Relaxed structures: amorphous SiO2/HfO2 with an oxide layer of 75% U and 25% Sr

Each slab has the added oxide between SiO2 below and HfO2 above. Learned potentials melted, quenched and relaxed it. DFT then relaxed only its middle, for up to 12 steps.

A slab (Hf24O116Si24Sr2U6), relaxed in r2SCAN:
172
Lattice="10.5 0 0 0 10.5 0 0 0 30" pbc="T T F"
O 7.487 4.775 5.089
O 4.785 4.361 5.199
O 6.222 2.207 5.362
O 9.976 4.324 5.523
O 2.153 3.563 5.559
Si 6.265 3.812 5.648
O 9.567 6.902 5.554
O 0.274 1.742 5.848
O 1.538 8.068 5.775
Si 8.825 5.439 5.852
O 9.984 9.557 5.944
O 6.051 10.086 5.921
O 8.296 1.01 6.015
Si 0.625 3.317 6.093
Si 3.409 4.463 6.082
O 2.889 5.972 6.103
O 4.306 8.141 6.178
Si 6.728 1.001 6.345
Si 10.488 8.053 6.293
Si 9.77 0.587 6.436
Si 2.859 7.511 6.543
Si 5.507 8.925 6.925
O 6.395 3.799 7.268
O 8.242 5.737 7.339
O 6.797 7.999 7.363
O 0.604 3.731 7.647
O 3.838 4.085 7.616
O 0.049 7.833 7.944
O 9.853 0.628 8.043
O 6.477 1.127 7.973
O 2.609 7.785 8.127
Si 7.15 6.618 8.156
O 4.895 9.647 8.243
Si 5.287 4.387 8.277
O 5.663 5.964 8.344
Si 1.291 8.111 8.971
Si 5.761 0.22 9.134
Si 0.662 3.472 9.217
O 1.259 9.707 9.316
Si 0.202 0.446 9.391
O 0.893 1.907 9.643
O 7.672 6.957 9.643
O 1.881 4.435 9.654
O 5.224 3.963 9.841
O 9.825 4.122 9.89
O 4.696 0.927 10.121
O 6.957 10.17 10.091
O 1.388 7.06 10.218
O 9.603 0.077 10.485
Si 1.86 5.598 10.777
Si 8.211 10.116 11.127
Si 4.36 4.19 11.209
O 3.406 5.513 11.304
Si 7.754 7.065 11.258
O 3.453 2.852 11.395
Si 9.742 4.612 11.448
Si 4.102 1.375 11.562
O 8.311 8.564 11.616
O 8.718 5.832 11.707
O 0.736 5.13 11.863
O 0.962 9.135 11.923
O 6.335 6.849 12.027
O 9.346 3.243 12.202
O 3.062 0.387 12.263
O 8.062 0.738 12.312
O 5.406 4.191 12.461
O 4.097 8.182 12.494
O 5.331 1.558 12.652
Si 8.622 2.086 13.045
U 2.245 9.102 13.144
Si 5.418 7.537 13.193
Si 5.753 2.955 13.45
O 7.346 2.803 13.735
O 1.334 7.236 13.888
O 6.379 8.585 13.99
O 9.703 1.618 14.171
O 4.843 6.611 14.47
O 0.414 9.626 14.717
O 8.906 7.294 14.794
O 3.325 9.282 14.794
O 5.05 2.896 14.877
Sr 5.238 0.343 14.991
O 10.191 4.961 15.485
O 7.662 10.372 15.495
U 0.192 7.27 15.557
U 9.697 0.298 15.775
Hf 7.388 8.397 15.803
Hf 4.005 7.576 15.986
O 1.923 7.625 16.361
O 5.473 8.747 16.507
O 9.419 8.984 16.689
O 9.005 1.814 16.849
Sr 5.258 4.058 16.894
O 7.713 4.425 17.041
U 9.546 4.107 17.134
O 0.875 0.644 17.445
O 7.625 7.123 17.384
O 4.372 1.41 17.467
O 4.198 6.248 17.451
O 0.081 6.319 17.56
O 0.713 3.361 17.703
U 0.695 1.472 19.1
O 2.578 2.479 19.196
O 6.083 2.522 19.184
O 9.181 2.75 19.196
Hf 7.454 6.505 19.159
O 2.433 7.663 19.242
O 9.381 0.144 19.328
U 4.309 1.172 19.322
O 2.452 5.117 19.329
O 5.888 5.144 19.251
O 5.783 7.693 19.327
O 6.132 10.444 19.296
O 2.499 10.456 19.316
O 9.309 5.396 19.374
Hf 0.834 6.353 19.383
Hf 4.136 6.515 19.488
Hf 7.699 1.342 19.707
O 7.927 8.037 20.503
O 0.422 7.971 20.601
O 0.655 2.659 20.781
Hf 2.502 3.832 20.829
Hf 5.962 3.893 20.836
Hf 9.327 4.019 20.846
Hf 5.961 9.043 20.785
Hf 2.356 9.056 20.756
Hf 9.456 9.307 20.87
O 4.254 2.697 20.98
O 4.12 8.043 21.072
O 4.294 0.048 21.177
O 7.673 2.689 21.194
O 0.675 5.18 21.237
O 7.68 0.004 21.321
O 4.183 5.228 21.259
O 7.621 5.239 21.287
O 0.717 10.46 21.271
O 2.433 4.091 22.939
O 5.935 4.088 22.937
O 9.43 4.09 22.936
O 2.437 9.341 22.943
O 5.93 9.339 22.936
O 9.432 9.339 22.939
O 2.432 1.369 23.135
O 5.93 1.367 23.136
O 9.432 1.366 23.133
O 2.433 6.619 23.133
O 5.933 6.616 23.131
O 9.433 6.618 23.133
Hf 0.682 0.256 23.424
Hf 4.181 0.254 23.424
Hf 7.68 0.254 23.421
Hf 0.682 5.506 23.421
Hf 4.182 5.504 23.419
Hf 7.682 5.504 23.42
Hf 2.432 2.842 24.523
Hf 5.932 2.842 24.524
Hf 9.431 2.842 24.521
Hf 2.434 8.09 24.525
Hf 5.933 8.091 24.521
Hf 9.433 8.091 24.524
O 0.681 1.697 24.948
O 4.18 1.695 24.95
O 7.682 1.696 24.946
O 0.679 4.138 24.894
O 4.183 4.137 24.895
O 7.682 4.138 24.897
O 0.683 6.945 24.948
O 4.184 6.943 24.946
O 7.683 6.945 24.945
O 0.681 9.387 24.899
O 4.185 9.386 24.901
O 7.68 9.388 24.896

A slab (Hf24O116Si24Sr2U6), relaxed in r2SCAN:
172
Lattice="10.5 0 0 0 10.5 0 0 0 30" pbc="T T F"
O 8.751 1.072 5.109
O 0.899 1.515 5.226
O 9.747 3.645 5.317
O 7.981 8.925 5.387
O 6.188 0.344 5.587
O 3.649 1.097 5.641
O 9.071 6.394 5.593
Si 9.928 2.061 5.697
Si 7.746 10.481 5.827
O 7.373 4.471 5.966
Si 8.949 4.845 6.098
Si 2.13 1.106 6.225
Si 8.864 7.868 6.268
O 10.311 8.581 6.347
Si 5.07 1.144 6.439
O 5.533 2.681 6.606
O 1.906 10.106 6.801
Si 6.373 3.944 7.116
O 9.815 1.931 7.326
O 8.029 0.079 7.432
O 2.064 2.247 7.358
O 5.334 5.141 7.457
Si 0.784 9.171 7.484
O 9.45 4.824 7.655
O 8.181 7.773 7.753
O 4.922 0.519 7.94
O 1.421 7.861 8.17
Si 9.256 0.728 8.265
O 7.304 3.575 8.41
O 10.433 10.126 8.497
O 3.167 4.187 8.606
Si 4.35 5.271 8.726
Si 2.384 2.801 8.821
O 3.718 6.763 8.805
Si 8.398 4.677 8.906
O 7.505 5.953 9.31
Si 2.183 7.072 9.339
Si 7.929 7.512 9.317
Si 4.694 1.052 9.473
O 3.197 1.669 9.625
O 1.024 3.121 9.598
O 1.252 5.779 9.716
O 8.966 1.008 9.875
O 6.824 8.479 9.948
O 5.645 2.237 10.093
O 9.365 4.388 10.143
O 5.086 4.876 10.105
O 9.298 7.623 10.208
Si 0.471 4.48 10.253
O 4.826 10.185 10.251
O 2.319 7.95 10.676
Si 5.501 3.596 11.004
Si 5.854 9.217 11.048
O 0.714 0.308 11.322
Si 9.58 0.495 11.321
O 4.823 8.06 11.582
O 6.827 4.055 11.82
Si 9.255 7.932 11.813
O 0.664 4.294 11.852
Si 3.285 8.308 11.914
O 9.06 9.557 11.891
O 4.272 3.342 12.079
O 6.548 10.018 12.195
O 2.99 9.872 12.303
O 9.359 1.634 12.503
O 8.134 6.929 12.473
Si 1.662 0.193 12.63
O 0.139 7.605 12.608
O 1.942 1.715 13.156
O 2.893 7.45 13.253
U 0.202 3.127 13.429
U 7.196 5.324 13.547
O 5.548 6.406 13.492
O 9.136 4.33 13.834
O 0.934 9.935 13.931
O 1.947 4.085 13.979
Sr 6.974 0.541 14.124
U 3.743 3.054 14.054
O 4.742 1.496 14.235
O 5.93 4.05 14.318
U 1.117 7.865 14.442
O 5.605 8.97 14.946
O 0.75 6.205 15.061
O 7.41 6.841 15.23
O 0.047 2.268 15.283
U 4.804 7.384 15.29
O 9.694 8.472 15.434
O 3.72 5.888 15.563
O 2.917 8.584 15.622
O 3.153 3.074 15.937
O 8.688 0.495 16.129
Si 8.534 7.539 16.195
U 10.444 0.3 16.419
O 7.798 3.92 16.397
O 1.798 0.362 16.53
Sr 10.053 4.193 17.021
O 9.242 6.426 17.129
O 5.529 5.284 17.229
O 5.386 2.8 17.263
Si 6.547 3.979 17.337
Hf 3.643 4.437 17.365
O 7.913 8.462 17.385
O 4.617 8.1 17.503
Hf 3.03 9.402 17.529
O 1.763 5.286 17.627
O 1.285 8.456 17.735
O 10.48 0.982 18.389
O 3.82 0.409 18.754
Hf 1.754 6.832 18.876
O 6.771 0.833 19.02
O 3.429 3.238 18.966
O 6.906 3.751 18.965
Hf 8.596 7.345 18.955
O 3.642 5.835 19.133
Hf 5.26 2.084 19.207
O 6.849 6.468 19.267
O 10.394 6.475 19.425
Hf 5.037 7.354 19.385
O 9.832 3.437 19.563
O 3.048 8.435 19.576
O 8.445 8.876 20.116
Hf 0.089 1.691 20.273
O 5.457 8.961 20.438
Hf 6.742 4.881 20.64
Hf 3.566 10.145 20.634
Hf 7.165 10.267 20.571
Hf 3.291 4.375 20.681
Hf 0.005 4.887 20.713
O 5.179 3.504 20.81
O 1.491 3.384 20.884
O 1.792 0.671 20.991
O 1.822 5.973 20.975
O 5.125 0.892 21.1
O 8.832 1.039 21.094
O 8.623 5.689 21.098
O 5.167 6.092 21.13
O 3.465 4.824 22.764
O 6.966 4.825 22.762
O 10.473 4.831 22.767
O 3.467 10.076 22.76
O 6.971 10.074 22.76
O 10.466 10.081 22.762
O 3.468 2.102 22.957
O 6.97 2.101 22.956
O 10.468 2.109 22.953
O 3.468 7.351 22.959
O 6.97 7.351 22.957
O 10.47 7.357 22.956
Hf 1.716 0.99 23.242
Hf 5.218 0.988 23.244
Hf 8.72 0.989 23.246
Hf 5.218 6.237 23.247
Hf 8.72 6.24 23.246
Hf 1.718 6.238 23.251
Hf 3.467 3.573 24.348
Hf 6.969 3.573 24.346
Hf 10.469 3.575 24.348
Hf 3.469 8.824 24.344
Hf 6.97 8.824 24.345
Hf 10.469 8.827 24.346
O 1.719 4.868 24.727
O 5.217 4.866 24.72
O 8.716 4.867 24.718
O 1.717 10.119 24.715
O 5.218 10.117 24.717
O 8.717 10.117 24.721
O 1.716 2.425 24.771
O 5.219 2.425 24.77
O 8.72 2.425 24.773
O 1.719 7.678 24.774
O 5.219 7.676 24.771
O 8.72 7.676 24.773

A slab (Hf24O116Si24Sr2U6), relaxed in r2SCAN:
172
Lattice="10.5 0 0 0 10.5 0 0 0 31" pbc="T T F"
O 8.5 3.417 5.217
O 6.526 1.433 5.736
Si 7.221 2.867 6.137
O 3.839 0.305 6.305
O 5.876 3.805 6.35
Si 9.366 3.855 6.607
Si 5.399 0.698 6.702
O 0.466 3.497 6.827
O 9.153 5.465 6.759
O 6.089 9.77 6.97
O 1.533 9.385 7.157
O 3.312 3.668 7.45
Si 2.679 0.043 7.453
O 8.234 2.994 7.489
O 7.688 7.738 7.547
O 1.906 1.447 7.685
Si 4.943 3.433 7.66
Si 1.785 3.06 7.752
O 5.182 1.82 7.892
Si 8.811 6.591 7.88
O 10.291 7.312 8.072
Si 6.584 8.789 8.137
Si 1.046 8.331 8.335
O 5.672 4.279 8.84
O 2.461 7.602 8.779
O 5.242 8.067 8.76
O 3.459 9.999 8.799
O 8.081 5.749 9.078
O 1.367 3.552 9.248
O 7.314 9.8 9.186
Si 3.756 8.474 9.331
O 0.505 9.265 9.549
Si 6.849 4.938 9.8
O 0.953 1.286 10.71
Si 1.036 2.901 10.669
O 7.569 3.886 10.786
O 6.099 5.988 10.8
Si 7.585 9.905 10.765
Si 10.376 8.701 10.948
O 3.854 8.585 10.961
O 10.11 3.421 11.111
O 8.782 8.864 11.06
O 0.147 7.142 11.228
O 7.868 0.869 11.304
O 2.267 3.285 11.64
O 6.277 9.476 11.67
Si 8.763 3.83 11.887
Si 1.123 0.559 12.134
O 0.629 9.53 12.098
O 4.097 5.098 12.18
Si 4.894 8.809 12.202
Si 5.495 5.884 12.299
O 2.672 0.659 12.547
O 9.225 5.289 12.489
Si 2.698 4.466 12.628
O 1.489 5.507 12.613
Si 0.054 6.21 12.554
O 5.687 2.06 12.827
O 5.208 7.381 12.846
O 8.347 2.826 13.069
U 7.101 1.131 13.341
O 0.278 1.213 13.362
O 6.526 5.226 13.355
O 4.508 9.784 13.469
O 8.421 0.008 13.906
O 10.475 7.046 13.936
Si 3.269 0.227 13.982
O 2.862 3.944 14.134
O 3.746 1.543 14.844
Si 7.114 5.577 14.839
O 7.995 6.984 14.827
O 2.047 10.022 14.844
Si 9.536 7.357 15.213
U 0.063 0.406 15.273
Si 2.829 2.848 15.28
O 8.016 4.363 15.403
O 1.369 2.148 15.596
O 9.852 8.923 15.568
O 4.128 8.093 15.663
O 5.851 5.872 15.803
O 6.003 0.148 15.883
O 9.208 1.615 15.944
O 9.986 6.573 16.569
O 3.031 3.522 16.73
U 5.431 7.655 16.904
Hf 8.554 3.364 17.005
Sr 2.074 8.248 17.03
O 0.783 0.272 17.293
O 6.997 2.337 17.525
U 5.757 0.659 17.725
O 7.24 7.414 17.699
O 3.963 6.73 17.845
O 0.093 3.079 17.859
O 3.568 1.518 18.037
U 1.768 2.13 17.973
O 4.402 9.482 18.073
O 8.173 4.862 18.221
Hf 9.008 6.834 18.349
O 7.243 9.956 18.271
O 0.134 8.344 18.517
Sr 4.006 4.743 19.289
O 2.053 0.437 19.8
O 5.595 0.544 19.865
O 1.955 3.037 19.928
O 1.789 5.716 19.915
O 6.087 5.868 19.852
O 9.174 0.285 19.998
O 5.847 3.18 20.034
O 9.422 5.768 20.045
O 8.784 8.191 20.025
O 2.218 8.424 20.069
U 0.351 9.595 20.097
O 9.195 3.159 20.213
O 5.639 8.465 20.207
Hf 7.413 4.412 20.29
Hf 3.929 9.577 20.306
Hf 7.312 9.646 20.356
Hf 0.411 4.437 20.586
O 3.938 5.887 21.536
Hf 9.107 1.729 21.608
Hf 2.243 1.767 21.609
Hf 5.605 1.924 21.565
Hf 2.218 6.883 21.552
Hf 5.677 6.905 21.554
O 0.434 0.485 21.692
O 3.893 0.543 21.666
O 7.339 0.621 21.73
Hf 9.106 6.963 21.714
O 7.487 5.752 21.892
O 0.317 8.344 21.897
O 3.861 8.371 22.027
O 0.476 3.014 22.093
O 3.85 3.006 22.062
O 7.408 3.095 22.073
O 0.417 5.768 22.085
O 7.44 8.361 22.089
O 2.154 1.926 23.729
O 5.651 1.929 23.732
O 9.157 1.933 23.727
O 2.156 7.177 23.72
O 5.655 7.181 23.724
O 9.155 7.183 23.728
O 2.155 4.452 23.916
O 5.657 4.456 23.919
O 9.154 4.46 23.925
O 2.157 9.704 23.922
O 5.657 9.709 23.917
O 9.157 9.709 23.914
Hf 0.402 3.341 24.211
Hf 3.905 3.337 24.21
Hf 7.406 3.343 24.212
Hf 0.406 8.591 24.206
Hf 3.907 8.591 24.206
Hf 7.407 8.592 24.207
Hf 2.156 0.675 25.313
Hf 5.657 0.674 25.312
Hf 9.157 0.676 25.309
Hf 2.156 5.925 25.304
Hf 5.656 5.928 25.307
Hf 9.156 5.93 25.313
O 0.402 1.968 25.685
O 3.901 1.97 25.689
O 7.408 1.968 25.683
O 0.408 4.779 25.736
O 3.906 4.778 25.73
O 7.404 4.78 25.741
O 0.408 7.22 25.679
O 3.905 7.219 25.678
O 7.405 7.222 25.68
O 0.404 10.026 25.735
O 3.909 10.028 25.734
O 7.407 10.027 25.735

A slab (Hf24O116Si24Sr2U6), relaxed in r2SCAN:
172
Lattice="10.5 0 0 0 10.5 0 0 0 30" pbc="T T F"
O 1.021 2.878 5.316
O 8.848 3.365 5.296
O 9.662 0.844 5.447
O 8.934 8.699 5.444
O 3.728 3.622 5.482
O 1.872 5.429 5.503
O 8.555 5.945 5.526
O 5.6 1.878 5.784
Si 10.038 2.383 5.836
O 6.349 4.383 5.778
Si 2.183 3.877 5.912
Si 7.954 4.515 6.042
O 3.03 7.819 6.13
Si 5.149 3.364 6.23
Si 9.135 7.288 6.245
Si 8.817 10.15 6.178
O 4.617 9.996 6.299
O 7.244 10.468 6.295
O 0.26 7.228 6.423
Si 1.817 6.752 6.458
Si 5.798 0.552 6.675
Si 4.233 8.568 6.965
O 5.679 7.827 7.16
O 10.024 2.492 7.464
O 2.139 3.711 7.533
O 8.223 7.359 7.604
O 8.171 4.303 7.658
O 9.385 9.998 7.68
O 4.959 3.397 7.858
O 2.187 6.271 7.97
O 5.723 0.973 8.257
Si 6.803 7.678 8.329
Si 9.48 3.697 8.406
O 0.044 4.913 8.509
O 3.749 8.803 8.479
O 1.15 9.013 8.477
Si 1.66 4.864 8.565
Si 5.266 2.353 9.047
Si 10.202 9.527 8.961
O 6.372 6.515 9.426
Si 2.49 9.035 9.425
O 6.811 8.84 9.493
O 3.882 2.424 9.877
O 9.198 3.12 9.87
O 9.634 8.271 9.858
O 2.526 0.022 10.005
O 10.202 0.256 10.023
O 2.256 4.575 10.017
O 6.349 2.834 10.165
Si 6.461 7.651 10.623
O 2.578 8.065 10.723
Si 2.82 3.253 10.757
O 1.649 2.192 11.056
Si 2.259 0.722 11.42
Si 9.235 8.021 11.412
Si 9.292 3.165 11.475
O 7.758 7.377 11.543
O 5.147 7.921 11.465
Si 10.037 0.265 11.639
Si 6.378 3.377 11.706
O 10.473 4.152 11.957
O 5.66 4.859 11.953
Si 3.61 7.874 12
O 9.409 1.669 12.085
O 7.92 3.787 12.075
O 9.17 9.495 12.134
O 3.649 0.831 12.167
O 3.344 3.758 12.19
O 10.304 7.076 12.174
O 1.036 0.042 12.291
O 3.338 6.278 12.349
O 5.823 2.393 12.822
Si 4.242 4.978 12.753
O 6.536 10.23 13.052
O 3.421 8.854 13.232
U 0.748 5.539 13.268
U 5.019 0.509 13.745
O 1.768 4.229 14.334
O 4.497 5.013 14.344
O 7.1 7.408 14.262
O 1.705 6.737 14.47
Sr 7.198 4.995 14.6
O 9.765 5.082 14.586
O 3.511 1.008 14.86
O 9.624 8.493 14.854
Sr 1.501 9.175 14.873
U 7.778 8.934 15.065
O 5.533 9.481 15.245
O 8.393 0.262 15.4
O 5.856 1.844 15.623
Hf 2.909 5.26 15.711
O 8.355 3.348 16.321
O 8.391 6.223 16.488
O 3.686 6.953 16.503
O 3.228 3.538 16.726
Hf 9.813 4.846 16.71
Hf 4.189 1.779 16.806
Hf 4.75 8.581 16.873
U 7.519 1.627 17.017
O 1.279 5.748 16.954
O 6.525 7.894 17.181
O 1.806 8.748 17.35
O 3.794 10.381 17.287
O 6.881 10.465 17.46
O 0.623 3.354 17.707
O 5.581 2.136 18.245
Hf 7.79 6.846 18.364
Hf 2.24 7.028 18.373
O 8.829 1.687 18.529
O 6.29 5.201 18.592
O 9.112 5.199 18.601
O 9.1 8.319 18.57
O 3.558 5.299 18.668
O 3.062 1.686 18.781
O 3.989 8.38 18.822
U 2.141 3.689 18.916
Hf 2.397 10.029 18.912
O 0.612 0.198 19.546
O 1.212 5.572 19.565
O 1.469 8.269 19.822
O 6.442 7.256 20.052
O 6.004 0.027 20.207
Hf 4.891 1.661 20.158
U 5.228 5.249 20.195
Hf 10.03 8.76 20.209
Hf 9.784 1.587 20.261
O 0.766 3.124 20.33
Hf 9.962 4.985 20.38
Hf 5.167 8.764 20.442
O 5.967 3.436 20.565
O 3.494 3.482 20.629
O 3.517 10.334 20.697
O 8.811 3.37 20.835
O 3.955 6.792 20.842
O 9.162 6.852 20.781
O 8.896 10.355 20.846
O 10.05 1.626 22.438
O 10.05 5.121 22.442
O 10.051 8.627 22.44
O 4.803 1.629 22.458
O 4.801 5.128 22.457
O 4.803 8.623 22.456
O 2.275 1.625 22.645
O 7.521 1.622 22.642
O 2.276 5.122 22.647
O 7.521 5.124 22.635
O 2.277 8.627 22.646
O 7.522 8.622 22.632
Hf 3.393 3.373 22.943
Hf 8.639 3.374 22.92
Hf 3.393 6.875 22.94
Hf 8.641 6.873 22.92
Hf 3.391 10.376 22.939
Hf 8.639 10.373 22.919
Hf 0.798 1.623 24.028
Hf 6.058 1.621 24.039
Hf 0.802 5.12 24.03
Hf 6.058 5.123 24.036
Hf 0.802 8.624 24.027
Hf 6.059 8.62 24.035
O 4.763 3.377 24.416
O 10.008 3.373 24.395
O 4.762 6.875 24.416
O 10.009 6.874 24.394
O 4.762 10.376 24.411
O 10.006 10.379 24.393
O 1.95 3.371 24.464
O 7.206 3.374 24.453
O 1.948 6.873 24.457
O 7.207 6.873 24.451
O 1.947 10.374 24.46
O 7.205 10.367 24.453

A slab (Hf24O116Si24Sr2U6), relaxed in r2SCAN:
172
Lattice="10.5 0 0 0 10.5 0 0 0 30" pbc="T T F"
O 0.058 4.29 5.033
O 0.013 8.662 5.025
O 9.067 2.102 5.141
O 8.322 10.027 5.104
O 1.52 6.485 5.276
O 8.272 7.332 5.299
O 6.614 1.457 5.423
O 2.605 4.09 5.398
O 2.578 8.879 5.365
O 8.034 4.657 5.495
Si 9.26 3.594 5.702
Si 9.034 8.709 5.675
Si 8.101 0.973 5.778
Si 1.323 4.971 5.773
Si 1.286 8.006 5.753
O 4.821 10.1 5.788
O 4.25 2.17 5.882
O 4.728 7.453 5.919
O 4.949 4.838 6.221
Si 3.943 8.838 6.215
Si 5.319 1.043 6.278
Si 3.852 3.66 6.31
Si 8.076 6.075 6.302
Si 5.199 6.271 6.925
O 6.773 6.34 7.186
O 9.481 3.463 7.319
O 9.126 8.83 7.299
O 8.233 0.871 7.401
O 1.112 4.947 7.401
O 9.29 6.03 7.384
O 1.049 8.034 7.366
O 3.565 8.89 7.794
O 5.707 0.946 7.868
O 3.523 3.583 7.871
Si 10.117 4.784 8.023
Si 10.39 8.672 8.302
O 4.507 6.543 8.372
Si 7.152 0.854 8.62
O 1.491 1.993 8.647
O 0.144 10.22 8.678
Si 2.778 2.938 9.153
Si 3.103 8.671 9.323
O 7.206 2.304 9.439
Si 1.198 0.598 9.5
O 10.415 5.236 9.543
O 2.092 7.375 9.615
O 10.136 7.801 9.665
O 2.413 10.066 9.806
Si 5.034 6.857 9.936
O 7.508 0.007 9.97
Si 0.71 6.625 10.038
O 3.811 2.047 10.069
O 2.193 4.048 10.199
O 4.444 8.385 10.16
O 6.535 6.672 10.34
Si 7.391 1.467 10.819
O 0.575 1.062 10.913
O 4.093 5.994 10.985
Si 4.595 2.154 11.5
O 8.674 1.968 11.611
Si 1.56 4.474 11.632
O 0.983 6.044 11.567
O 6.025 1.361 11.657
O 5.036 3.692 11.701
Si 10.258 1.936 11.983
O 0.423 3.422 12.083
Si 4.29 5.019 12.232
Sr 7.329 6.978 12.487
O 2.762 4.583 12.737
O 3.772 1.638 12.775
O 8.442 4.638 13.237
O 10.251 1.229 13.42
O 5.183 5.612 13.433
O 9.682 7.257 13.367
O 2.557 7.951 13.5
U 0.912 7.365 14.009
O 4.688 9.963 14.224
O 8.032 8.999 14.379
O 7.208 1.067 14.558
O 0.426 5.17 14.587
U 4.752 1.178 14.677
U 8.971 0.272 14.838
O 0.352 9.474 14.815
O 7.181 6.383 14.947
U 8.988 4.615 14.997
O 4.671 3.092 15.055
O 2.675 0.989 15.424
Hf 5.574 5.089 15.36
O 7.265 3.902 15.669
O 9.548 2.13 15.883
Sr 2.124 3.547 15.852
O 3.721 5.572 15.931
O 1.66 7.523 16.031
Hf 1.922 9.789 16.131
O 5.958 8.955 16.219
U 7.591 8.012 16.298
O 9.299 7.008 16.492
O 8.684 9.818 16.628
O 9.777 4.523 16.882
O 4.878 0.921 16.974
O 3.542 8.91 16.986
O 5.942 6.188 17.193
Hf 3.212 6.796 17.412
O 1.769 5.288 17.657
O 0.828 10.311 17.651
U 9.429 2.538 18.014
O 5.691 3.346 18.035
O 7.844 1.49 18.145
Hf 10.496 6.139 18.076
Hf 5.174 9.538 18.136
Si 4.798 2.022 18.22
O 0.813 2.848 18.179
O 6.91 8.509 18.445
O 3.322 2.621 18.499
O 1.512 7.571 18.721
O 8 4.32 18.764
Hf 6.015 5.132 18.839
O 3.911 5.462 19.105
O 9.486 7.565 19.243
O 4.214 8.109 19.216
Hf 0.162 9.262 19.192
O 5.42 0.904 19.306
Hf 2.216 4.09 19.453
O 10.458 4.903 19.628
O 8.948 10.015 19.809
O 9.28 2.385 20.092
Hf 7.486 0.948 20.228
O 7.11 6.193 20.235
Hf 7.779 8.094 20.285
Hf 2.739 7.672 20.499
Hf 8.71 4.352 20.647
O 1.376 9.264 20.728
O 6.527 9.616 20.769
O 1.997 3.035 21.02
O 6.981 2.96 20.99
O 1.987 5.97 21.161
O 8.014 0.566 22.109
O 3.172 8.522 22.234
O 0.204 0.828 22.291
O 10.289 4.154 22.306
O 8.128 5.217 22.432
O 4.712 4.431 22.548
O 8.3 8.048 22.488
O 5.616 7.805 22.629
Hf 1.219 2.6 22.794
Hf 6.203 2.913 22.815
Hf 1.505 9.755 22.829
Hf 6.645 9.651 22.897
O 5.508 0.991 22.97
Hf 1.111 5.862 23.051
O 0.653 7.83 23.166
O 2.532 1.151 23.321
Hf 6.783 6.334 23.577
Hf 9.203 0.836 23.739
O 2.147 4.057 23.8
O 7.836 2.331 23.861
Hf 8.991 4.144 23.957
Hf 3.991 7.971 24.032
Hf 9.376 8.114 24.198
O 6.713 4.407 24.263
O 2.694 6.384 24.258
O 0.023 9.886 24.35
Hf 4.118 0.741 24.402
O 10.299 2.524 24.382
Hf 4.001 4.644 24.363
O 10.075 5.804 24.443
O 8.025 9.792 24.405
O 5.309 9.552 24.523
O 2.796 9.533 24.562
O 5.08 6.357 24.796
O 4.448 2.691 24.877
O 7.842 7.092 24.97
